Relaxed surfaces of MgRuN2 (Pna21)

Miller indices refer to the conventional cell with roughly a = 5.5 Å, b = 6.7 Å, c = 5.2 Å. A slab's termination, or an adsorbate's site, needn't be the most stable one. Unless it was free, the lattice is the bulk crystal's, which may come from another functional.

A (120) slab (16 Mg, 32 N and 16 Ru atoms), relaxed in r2SCAN:
64
Lattice="5.3043 0 0 0 13.2017 0 0 0 24.1619" pbc="T T F"
N 1.784 11.792 7.189
N 2.103 2.067 7.385
Mg 0.093 1.919 7.514
N 1.666 8.187 7.48
Mg 0.149 5.154 7.631
N 2.177 5.207 7.7
Ru 0.146 11.742 7.764
Ru 5.217 8.4 7.87
N 4.548 10.171 7.936
Mg 2.639 0.22 8.124
Mg 2.51 10.045 8.072
N 4.672 0.203 8.217
Ru 2.688 3.544 8.241
N 4.598 3.513 8.448
N 4.556 6.714 8.405
Ru 2.669 6.995 8.488
Ru 0.136 0.017 10.017
N 2.034 3.394 10.062
Mg 0.044 10.054 10.118
N 2.011 0 10.199
N 2.195 10.14 10.205
Ru 0.099 3.303 10.303
N 2.108 6.838 10.346
Mg 0.025 6.799 10.353
N 4.839 1.641 11.021
Ru 2.796 8.504 10.989
Mg 2.719 1.738 11.11
Mg 2.683 5.026 11.131
N 4.648 11.774 11.076
N 4.788 4.907 11.157
Ru 2.764 11.717 11.195
N 4.632 8.463 11.369
N 1.98 8.278 12.793
Ru 0.111 5.024 12.967
Mg 0.031 11.715 13.031
N 2.136 11.834 13.005
Mg 0.067 1.801 13.052
N 2.187 1.899 13.141
N 1.995 4.967 13.086
Ru 0.144 8.237 13.173
Mg 2.677 9.942 13.809
N 4.76 9.903 13.816
Ru 2.751 0.236 13.859
N 4.663 3.539 13.963
N 4.848 6.601 13.957
Mg 2.696 6.687 14.044
N 4.686 0.145 14.1
Ru 2.789 3.523 14.145
N 1.946 0.026 15.714
Ru 0.017 9.746 15.674
N 1.904 10.027 15.757
N 2.02 3.336 15.945
Ru 0.035 13.197 15.921
Mg 5.291 3.319 16.038
Mg 5.162 6.696 16.09
N 1.895 6.57 16.226
Ru 2.565 8.341 16.292
Ru 2.798 4.999 16.397
N 4.829 11.534 16.462
Mg 2.801 11.587 16.531
Mg 2.745 1.62 16.648
N 4.319 8.554 16.682
N 4.755 1.472 16.777
N 4.436 4.949 16.973

A (110) slab (12 Mg, 24 N and 12 Ru atoms), relaxed in r2SCAN with the first 19 atoms held:
48
Lattice="5.3043 0 0 0 8.6869 0 0 0 26.8842" pbc="T T F"
N 4.606 5.403 11.058
Ru 0.064 1.749 11.518
N 1.954 1.574 11.642
N 4.606 0.012 11.979
Ru 2.716 8.524 12.103
N 1.954 4.87 12.564
Ru 0.064 4.725 12.722
N 4.761 2.911 12.94
Mg 2.648 2.952 13.027
Mg 5.3 7.997 13.824
N 2.108 8.078 13.875
N 4.761 5.988 14.054
Mg 2.648 6.069 14.106
Mg 5.3 2.427 14.903
N 2.108 2.468 14.99
Ru 2.716 0.653 15.208
N 4.606 0.508 15.366
Ru 0.064 5.541 15.827
N 1.954 5.366 15.95
N 1.643 6.555 7.268
N 4.275 4.829 7.648
Ru 5.201 6.432 7.691
Ru 2.584 5.216 8.134
N 1.765 1.214 8.307
N 4.565 8.035 8.503
Mg 2.519 7.971 8.569
Ru 0.127 0.937 8.779
Mg 5.244 4.24 9.427
N 1.99 4.268 9.696
Mg 2.606 2.337 9.78
N 4.648 2.31 9.818
Mg 5.286 7.352 10.5
N 2.125 7.41 10.656
Ru 2.725 5.602 10.862
N 4.626 3.806 16.301
Ru 2.739 3.653 16.479
N 1.902 8.62 16.852
Ru 0.004 8.577 17.047
N 4.753 6.754 17.225
Mg 2.651 6.728 17.323
Mg 5.262 2.983 18.213
N 2 3.092 18.201
N 4.713 1.025 18.332
Mg 2.683 1.187 18.269
Ru 2.822 4.566 19.142
Mg 0.017 6.038 19.086
N 2.002 6.141 19.217
N 4.465 4.274 19.622

A (320) slab (28 Mg, 56 N and 28 Ru atoms), relaxed in r2SCAN:
112
Lattice="5.3043 0 0 0 22.6816 0 0 0 24.5989" pbc="T T F"
N 4.41 0.957 7.035
N 1.749 2.665 7.017
N 1.775 19.238 6.967
N 4.613 17.4 7.158
Mg 2.629 17.443 7.367
Ru 2.683 1.155 7.495
Ru 0.008 2.54 7.473
Ru 0.129 18.948 7.465
N 2.175 13.287 7.714
N 4.627 6.984 7.809
Mg 0.012 9.032 7.779
N 4.827 11.147 7.761
Mg 2.757 11.233 7.839
Mg 0.089 13.101 7.767
N 2.115 8.889 7.863
Ru 2.843 7.084 8.098
Mg 2.614 20.465 8.423
N 4.674 20.392 8.514
Mg 5.258 22.411 8.53
Mg 2.645 3.691 8.686
N 4.768 3.832 8.744
N 2.029 22.442 8.668
N 1.902 5.626 8.828
Mg 5.264 16.437 8.899
Ru 5.294 5.651 9.027
Ru 2.657 14.435 9.023
N 2.062 16.305 9.005
N 4.578 14.477 9.153
Ru 0.19 11.104 9.621
Ru 2.837 9.002 9.657
N 1.971 10.808 9.749
N 4.629 9.325 9.8
Ru 0.134 19.318 9.963
Ru 2.719 0.837 10.139
N 2.011 19.182 10.123
N 4.583 0.572 10.368
Mg 0.007 2.593 10.396
N 2.16 2.666 10.514
Ru 2.693 17.369 10.525
N 4.565 17.638 10.506
Ru 0.116 13.673 10.715
N 2.023 13.799 10.719
N 4.809 6.192 10.809
Mg 2.678 6.283 10.792
N 4.761 11.907 11.18
Mg 0.062 8.152 11.3
N 2.148 8.236 11.321
Mg 2.701 11.903 11.281
N 4.789 20.405 11.55
N 1.972 22.359 11.58
Mg 2.701 20.397 11.657
Ru 0.105 22.184 11.744
Ru 2.751 3.402 12.188
N 4.651 3.543 12.17
Mg 0.021 16.613 12.18
N 2.123 16.779 12.245
N 1.999 5.171 12.429
Ru 0.099 5.312 12.411
N 4.775 14.617 12.354
Mg 2.673 14.782 12.419
Ru 2.757 9.212 12.855
Mg 0.049 10.998 12.942
N 4.624 9.036 13.019
N 2.136 10.991 13.049
N 4.8 0.478 13.278
Mg 2.714 0.562 13.299
Mg 0.048 19.493 13.318
N 2.109 19.488 13.419
Mg 0.025 2.431 13.807
N 2.157 2.522 13.79
N 4.676 17.597 13.88
Ru 2.768 17.722 13.884
N 4.812 6.048 14.085
N 1.913 13.758 14.093
Ru 0.041 14.026 14.074
Mg 2.659 6.121 14.203
N 1.931 8.142 14.231
Ru 0.067 7.877 14.46
N 4.664 12.213 14.476
Ru 2.787 12.078 14.636
N 1.976 22.071 14.799
N 4.623 20.588 14.85
Ru 0.185 22.393 14.942
Ru 2.842 20.292 14.978
N 1.926 16.918 15.446
Ru 2.641 3.063 15.572
N 4.714 15.091 15.594
Ru 0.005 16.96 15.576
Mg 2.611 14.958 15.7
N 4.554 3.088 15.771
N 2.116 4.882 15.855
Mg 5.297 5.023 15.913
N 4.681 8.954 15.931
Mg 2.606 8.984 16.069
N 2.022 11.003 16.085
Mg 5.266 10.93 16.176
Ru 0.19 1.63 16.501
N 4.767 22.506 16.736
N 1.975 1.73 16.79
Mg 2.741 18.294 16.832
Mg 0.104 20.163 16.76
N 2.174 20.249 16.838
Mg 2.664 22.364 16.82
N 4.827 18.108 16.885
Ru 2.66 6.174 17.126
Ru 0.03 7.559 17.104
Ru 2.781 12.447 17.134
Mg 5.281 13.953 17.232
N 1.961 13.995 17.441
N 4.401 6.048 17.582
N 1.758 7.757 17.564
N 4.427 12.158 17.632
